Relaxed surfaces of SnInAgS2Se2 (Imma)

Miller indices refer to the conventional cell with roughly a = 7.7 Å, b = 7.8 Å, c = 11.1 Å. A slab's termination, or an adsorbate's site, needn't be the most stable one. Unless it was free, the lattice is the bulk crystal's, which may come from another functional.

A (001) slab (4 Ag, 4 In, 8 S, 8 Se and 4 Sn atoms), relaxed in r2SCAN+rVV10 with the first 13 atoms held:
28
Lattice="7.7281 0 0 0 7.8358 0 0 0 23.6736" pbc="T T F"
S 0 0.19 9.772
S 0 3.728 9.772
In 1.932 1.959 9.968
In 5.796 1.959 9.968
S 3.864 0.19 10.164
S 3.864 3.728 10.164
Ag 0 5.877 10.949
Sn 3.864 0 12.73
Se 1.982 1.959 12.736
Se 5.746 1.959 12.736
Sn 3.864 3.918 12.73
Se 1.982 5.877 12.724
Se 5.746 5.877 12.724
Se 1.817 5.877 6.931
Se 5.911 5.877 6.931
Se 1.853 1.959 7.105
Se 5.876 1.959 7.105
Sn 0 3.958 7.332
Sn 0 7.796 7.332
Ag 3.864 5.877 8.761
Ag 0 1.959 14.642
S 3.864 4.242 15.362
In 1.694 5.877 15.374
In 6.034 5.877 15.374
S 3.864 7.511 15.362
Ag 3.864 1.959 15.826
S 0 4.113 15.942
S 0 7.641 15.942

A (013) slab (16 Ag, 16 In, 32 S, 32 Se and 16 Sn atoms), relaxed in r2SCAN+rVV10:
112
Lattice="13.5498 0 0 -4.4077 14.8143 0 0 0 27.7324" pbc="T T F"
Sn 8.992 14.682 7.09
S 3.922 1.149 7.627
S 1.915 8.688 7.597
Se 9.267 8.788 7.679
Se 11.14 1.189 7.828
Se 7.764 12.426 7.884
Se 7.899 4.743 8.017
S 3.302 5.052 8.249
S 1.085 12.404 8.251
Ag 5.98 1.568 8.748
Ag 3.935 9.285 8.679
In 1.302 6.635 8.946
In 2.426 2.642 9.022
Sn 8.181 7.1 9.001
In 0.19 9.97 8.97
In -0.956 13.863 9.012
S -0.964 7.7 9.112
Sn 6.01 13.854 9.082
S 1.153 0.311 9.329
Ag 9.169 10.711 9.486
Se 7.974 0.239 9.665
S 0.315 4.039 9.714
Se 5.726 7.745 9.738
S -1.96 11.49 9.714
Se 4.603 11.545 9.684
Ag 11.842 2.643 9.831
Se 6.707 3.861 9.82
Sn 4.515 5.428 10.45
Sn 2.328 12.777 10.447
Ag -2.102 7.411 11.224
S 8.94 6.739 11.335
Ag 13.442 -0.001 11.374
Se 3.462 3.086 11.442
Se 2.357 6.703 11.435
Se 1.2 10.479 11.422
Se 0.131 14.086 11.443
S 6.665 14.086 11.449
S 10.141 2.988 11.611
S 7.872 10.409 11.609
Sn 1.128 4.35 12.126
Sn -1.104 11.734 12.133
In 8.98 0.694 12.236
In 5.671 11.741 12.221
In 8.03 4.438 12.254
In 6.824 8.1 12.301
S 5.811 5.741 12.718
S 3.532 13.159 12.74
Se 0.014 2.056 13.024
Se -1.092 5.654 12.958
Se -2.271 9.429 12.99
Se -3.291 13.073 12.993
Ag 4.739 1.374 13.053
Ag 2.447 8.816 13.065
S 7.051 2.153 13.161
S 4.8 9.486 13.196
Sn 11.326 3.339 13.88
Sn 9.074 10.793 13.852
S 2.05 4.646 14.536
S -0.202 11.98 14.572
Se 10.141 1.059 14.74
Se 9.121 4.703 14.742
Ag 4.403 5.317 14.668
Se 6.836 12.076 14.708
Ag 2.11 12.758 14.68
Se 7.942 8.478 14.775
S 3.318 0.973 14.992
S 1.039 8.391 15.014
In 0.025 6.032 15.431
In 1.179 2.391 15.511
In -1.18 9.695 15.478
In -2.131 13.438 15.497
Sn 7.954 2.398 15.6
Sn 5.722 9.782 15.606
S -1.022 3.723 16.123
S -3.291 11.145 16.121
S 0.185 0.047 16.283
Se 6.718 0.047 16.29
Se 5.65 3.653 16.31
Se 4.493 7.43 16.298
Se 3.387 11.046 16.291
S -2.09 7.393 16.397
Ag 6.957 14.133 16.358
Ag 8.952 6.721 16.509
Sn 4.522 1.355 17.286
Sn 2.335 8.704 17.283
Se 0.143 10.272 17.912
Ag 8.558 11.489 17.901
Se 2.246 2.587 18.048
S 8.81 2.642 18.019
Se 1.123 6.387 17.995
S 6.535 10.093 18.019
Se -1.124 13.893 18.067
Ag 11.23 3.421 18.246
S 5.697 13.821 18.404
S 7.814 6.432 18.62
Sn 0.839 0.278 18.651
In 7.805 0.269 18.72
Sn -1.331 7.032 18.731
In 4.424 11.49 18.711
In 6.659 4.162 18.763
In 5.547 7.498 18.786
Ag 0.87 12.564 18.984
Ag 2.914 4.847 19.053
S 5.765 1.729 19.481
S 3.547 9.08 19.483
Se -1.049 9.389 19.716
Se 12.636 1.707 19.849
Se 9.259 12.943 19.904
Se 11.132 5.345 20.053
S 4.934 5.444 20.136
S 2.928 12.983 20.105
Sn 7 14.265 20.642

A (001) slab (8 Ag, 8 In, 16 S, 16 Se and 8 Sn atoms), relaxed in r2SCAN+rVV10 with the first 28 atoms held:
56
Lattice="7.8358 0 0 0 15.4561 0 0 0 25.4487" pbc="T T F"
Sn 0 0 10.944
Sn 3.918 0 10.944
Se 1.959 1.882 10.938
Se 5.877 1.882 10.949
Se 1.959 5.846 10.938
Se 5.877 5.846 10.949
Sn 0 7.728 10.944
Sn 3.918 7.728 10.944
Se 1.959 9.61 10.938
Se 5.877 9.61 10.949
Se 1.959 13.574 10.938
Se 5.877 13.574 10.949
Ag 5.877 3.864 12.724
Ag 5.877 11.592 12.724
S 0.19 0 13.51
S 3.728 0 13.51
S 0.19 7.728 13.51
S 3.728 7.728 13.51
In 1.959 1.932 13.706
In 1.959 5.796 13.706
In 1.959 9.66 13.706
In 1.959 13.524 13.706
S 0.19 3.864 13.902
S 3.728 3.864 13.902
S 0.19 11.592 13.902
S 3.728 11.592 13.902
Ag 5.877 0 14.687
Ag 5.877 7.728 14.687
S 4.137 3.929 7.765
S 7.617 3.929 7.765
S 4.137 11.527 7.765
S 7.617 11.527 7.765
Ag 1.959 0 7.876
S 4.246 0 8.342
S 7.507 0 8.342
In 5.877 2.239 8.291
In 5.877 5.762 8.285
In 5.877 9.694 8.285
In 5.877 13.218 8.291
S 4.095 7.728 8.372
S 7.659 7.728 8.372
Ag 1.959 3.921 8.972
Ag 1.959 11.535 8.972
Ag 1.959 0 16.14
Sn 4.003 3.989 16.338
Sn 7.751 3.989 16.338
Sn 4.003 11.467 16.338
Sn 7.751 11.467 16.338
Se 1.959 5.812 16.522
Se 1.959 9.644 16.522
Se 5.877 2.107 16.656
Se 5.877 5.8 16.73
Se 5.877 9.656 16.73
Se 5.877 13.349 16.656
Se 1.959 2.313 17.041
Se 1.959 13.143 17.041

A (211) slab (8 Ag, 8 In, 16 S, 16 Se and 8 Sn atoms), relaxed in r2SCAN+rVV10 with the first 22 atoms held:
56
Lattice="7.7974 0 0 3.9067 12.9744 0 0 0 27.7213" pbc="T T F"
S 5.66 4.129 11.977
Se 2.016 4.159 12.071
S 3.992 10.366 12.094
Se 7.819 10.631 12.157
Ag 4.238 12.74 12.649
In 3.952 2.382 12.942
Sn 5.906 8.87 12.942
In 9.804 8.87 12.942
Ag 7.574 4.999 13.236
Se 3.993 7.108 13.728
Se 5.889 0.606 13.813
S 7.82 7.373 13.791
S 2.245 0.635 13.908
Sn 7.874 11.826 14.596
S 9.597 10.042 15.283
S 4.023 3.305 15.401
Se 5.953 10.072 15.378
Se 7.849 3.57 15.463
Ag 4.268 5.679 15.955
In 2.038 1.808 16.249
Sn 5.936 1.808 16.249
In 7.89 8.295 16.249
Se 1.83 1.489 7.18
Se 10.21 11.185 8.311
Sn 4.514 12.696 8.478
S 7.77 4.327 8.65
Se 3.827 4.748 8.753
S 6.017 10.86 8.788
Sn 1.946 2.935 9.444
In 5.828 3.129 9.69
In 4.007 9.562 9.709
Ag 8.148 12.008 9.808
Ag 8.038 6.344 9.968
S 3.958 1.465 10.391
Se 7.851 1.242 10.503
Se 5.814 7.619 10.488
S 9.995 7.727 10.541
Sn 3.876 5.898 11.25
Ag 3.684 10.631 16.827
S 7.86 0.228 16.951
Se 2.004 6.422 17.014
Se 4.054 0.021 17.083
S 6.201 6.534 17.123
Sn 7.859 4.747 17.95
S 1.729 2.878 18.681
Se 5.891 3.06 18.659
S 8.113 9.279 18.728
Ag 9.323 11.491 19.044
Se 4.075 9.496 19.145
In 7.694 1.13 19.326
Sn 9.99 7.655 19.311
Ag 3.667 4.211 19.388
In 5.853 7.561 19.42
Se 7.919 6.05 20.333
S 3.88 6.3 20.566
S 10.638 12.591 20.79

A (121) slab (8 Ag, 8 In, 16 S, 16 Se and 8 Sn atoms), relaxed in r2SCAN+rVV10 with the first 19 atoms held:
56
Lattice="7.7974 0 0 -3.7992 12.8768 0 0 0 27.7307" pbc="T T F"
Ag 1.745 0.249 11.925
S 5.991 2.997 12
Se 2.02 2.876 12.244
Se 4.028 9.322 12.241
S 0.384 9.376 12.324
In 2.091 7.518 13.054
S 3.799 5.66 13.784
Se 0.155 5.715 13.867
Se 2.162 12.16 13.864
S -1.808 12.04 14.108
Ag 6.237 1.91 14.183
Sn 2.076 3.993 14.72
In 0.177 10.432 14.72
Sn 4.075 10.432 14.72
Ag 5.713 6.076 15.257
S 2.162 8.824 15.332
Se 3.997 2.272 15.573
Se -1.809 8.703 15.576
S 0.353 2.326 15.655
Se 2.195 0.263 6.798
S 5.937 0.301 7.388
Sn 5.975 5.254 8.035
Ag 2.307 2.377 8.154
Sn 0.109 11.76 8.25
In 4.238 11.906 8.154
S -1.811 10.074 8.453
Se 0.103 3.508 8.912
Se 1.94 9.9 8.871
S 4.24 3.586 9.014
In 5.967 1.738 9.659
Ag 0.422 7.96 9.714
Se -1.68 6.418 10.471
S 3.827 12.754 10.503
Se 0.216 12.853 10.607
S 2.046 6.225 10.732
Ag -1.628 9.552 10.837
Sn 0.132 4.613 11.424
In 4.001 4.579 11.436
Sn 2.122 11.034 11.409
In 2.099 0.514 16.484
S -0.025 11.501 17.114
Se 2.076 5.127 17.18
Se 4.156 11.562 17.195
S 5.991 5.037 17.478
Ag 2.314 7.772 17.625
Ag 1.914 12.741 17.907
In 0.126 3.28 17.97
Sn -1.758 9.703 17.97
Sn 4.037 3.405 18.275
S 2.106 1.76 18.749
S 4.263 8.416 19.1
Se 6.041 1.953 19.25
Se 0.149 8.417 19.163
In -1.781 6.67 19.436
Se 3.537 4.757 20.484
S 5.568 5.135 21.257

A (110) slab (8 Ag, 8 In, 16 S, 16 Se and 8 Sn atoms), relaxed in r2SCAN+rVV10 with the first 26 atoms held:
56
Lattice="7.7974 0 0 0.0609 15.5946 0 0 0 25.4045" pbc="T T F"
S 2.054 2.13 11.193
S 2.084 9.927 11.193
In 0.069 3.845 11.327
Sn 3.968 3.845 11.327
Se 2.055 5.773 11.291
In 0.099 11.642 11.327
Sn 3.998 11.642 11.327
Se 2.085 13.571 11.291
Se 5.881 1.916 11.362
Se 5.911 9.713 11.362
S 5.881 5.56 11.46
S 5.912 13.357 11.46
Ag 2.3 0.215 12.702
Ag 2.33 8.012 12.702
S 7.659 3.775 13.944
S 7.689 11.573 13.944
Se 4.015 3.789 14.042
Se 4.046 11.586 14.042
Sn 5.936 1.868 14.078
In 5.952 5.767 14.078
Se 0.09 7.745 14.113
Sn 5.967 9.666 14.078
In 5.982 13.564 14.078
Se 0.121 15.543 14.113
S 4.244 7.759 14.211
S 4.275 15.556 14.211
Se 0.067 15.186 8.13
S 3.575 0.029 8.186
S 3.522 7.732 8.213
Se 7.73 7.434 8.282
Ag 6.177 13.196 8.286
S 0.306 3.775 8.588
Se 3.964 3.973 8.576
S 0.409 11.569 8.621
Se 4.013 11.856 8.552
In 2.076 1.962 8.678
Sn 1.948 5.799 8.706
Sn 2.078 13.694 8.702
In 1.648 9.324 8.768
Ag 5.426 7.468 9.836
Ag 5.503 15.394 9.885
Ag 1.919 10.93 15.406
Ag 1.786 3.436 15.556
In 3.745 7.351 16.666
Sn 0.163 7.677 16.699
Sn 0.179 15.545 16.704
In 3.934 15.5 16.71
Se 5.986 1.822 16.838
S 5.916 6.042 16.795
Se 6.178 9.688 16.84
S 5.942 13.807 16.774
Ag 7.624 11.821 17.043
Se 1.79 5.67 17.15
S 2.014 1.545 17.193
S 2.134 9.226 17.203
Se 1.792 13.59 17.228

A (103) slab (8 Ag, 8 In, 16 S, 16 Se and 8 Sn atoms), relaxed in r2SCAN+rVV10 with the first 23 atoms held:
56
Lattice="7.8358 0 0 -3.9179 12.8411 0 0 0 27.6986" pbc="T T F"
S 0.19 6.984 11.833
S 3.728 6.984 11.833
Se 1.959 0.522 12.037
Se 5.877 0.527 12.026
Sn 0 2.223 12.841
Sn 3.918 2.223 12.841
In 1.959 8.644 12.841
Ag -1.959 10.81 12.787
Ag -1.959 6.477 12.896
Se 5.877 3.925 13.646
Se 1.959 3.92 13.656
S 0.19 10.304 13.849
S 3.728 10.304 13.849
In 1.959 12.132 14.504
S -0.19 1.119 15.158
S 4.108 1.119 15.158
Se -1.959 7.503 15.351
Se 1.959 7.498 15.361
Ag 1.959 4.945 16.111
Ag 1.959 0.613 16.221
In 5.877 2.779 16.166
Sn 0 9.2 16.166
Sn 3.918 9.2 16.166
S -0.174 9.459 7.202
S 0.626 0.061 8.199
In -1.312 11.341 8.238
Se 5.78 6.556 8.509
S 4.155 0.371 8.577
Se 1.934 6.437 8.601
Sn -0.029 8.165 9.302
Ag 2.482 12.378 9.489
In 2.153 1.506 9.555
Sn 3.904 7.996 9.628
Ag 5.892 4.502 10.027
Se 2.044 9.819 10.291
Se -1.968 9.77 10.373
S 0.166 3.286 10.481
S 3.714 3.415 10.546
In 1.858 5.169 11.072
Se -1.938 10.905 16.918
Se 2.001 10.91 17.049
S -0.21 4.522 17.104
S 4.125 4.48 17.089
In 5.856 6.309 17.887
S 3.991 8.004 18.484
S -0.251 8.152 18.605
Se 5.955 1.578 18.747
Se 1.993 1.579 18.855
Ag 1.856 6.918 19.111
Ag 3.246 12.052 19.164
Sn 0.054 3.374 19.269
Sn 3.833 3.417 19.294
In -2.159 9.768 19.331
Se 5.837 4.895 20.346
Se 1.899 4.799 20.542
S -3.056 11.271 20.863

A (001) slab (8 Ag, 8 In, 16 S, 16 Se and 8 Sn atoms), relaxed in r2SCAN+rVV10:
56
Lattice="7.8358 0 0 0 15.4561 0 0 0 25.4602" pbc="T T F"
Se 5.877 5.932 7.044
Se 5.877 9.524 7.044
Se 1.959 5.887 7.198
Se 1.959 9.569 7.198
Sn 3.952 7.728 7.549
Sn 7.802 7.728 7.549
Ag 5.877 4.553 9.214
Ag 5.877 10.903 9.214
S 0.222 0 9.494
S 3.696 0 9.494
In 1.959 5.666 9.974
S 0.231 7.728 9.988
S 3.687 7.728 9.988
In 1.959 9.79 9.974
S 0.196 3.776 10.141
S 3.722 3.776 10.141
S 0.196 11.68 10.141
S 3.722 11.68 10.141
In 1.959 1.671 10.165
In 1.959 13.785 10.165
Ag 5.877 0 10.665
Ag 5.877 7.728 11.072
Se 5.877 1.915 12.615
Se 5.877 13.541 12.615
Sn 0 3.788 12.73
Sn 3.918 3.788 12.73
Se 1.959 5.668 12.739
Se 5.877 5.668 12.721
Se 1.959 9.788 12.739
Se 5.877 9.788 12.721
Sn 0 11.668 12.73
Sn 3.918 11.668 12.73
Se 1.959 1.915 12.845
Se 1.959 13.541 12.845
Ag 1.959 7.728 14.388
Ag 1.959 0 14.795
In 5.877 1.671 15.295
S 4.114 3.776 15.319
S 7.64 3.776 15.319
S 4.114 11.68 15.319
S 7.64 11.68 15.319
In 5.877 13.785 15.295
In 5.877 5.666 15.486
S 4.149 7.728 15.472
S 7.605 7.728 15.472
In 5.877 9.79 15.486
S 4.14 0 15.967
S 7.613 0 15.967
Ag 1.959 4.553 16.246
Ag 1.959 10.903 16.246
Sn 0.034 7.728 17.911
Sn 3.884 7.728 17.911
Se 5.877 5.887 18.262
Se 5.877 9.569 18.262
Se 1.959 5.932 18.416
Se 1.959 9.524 18.416
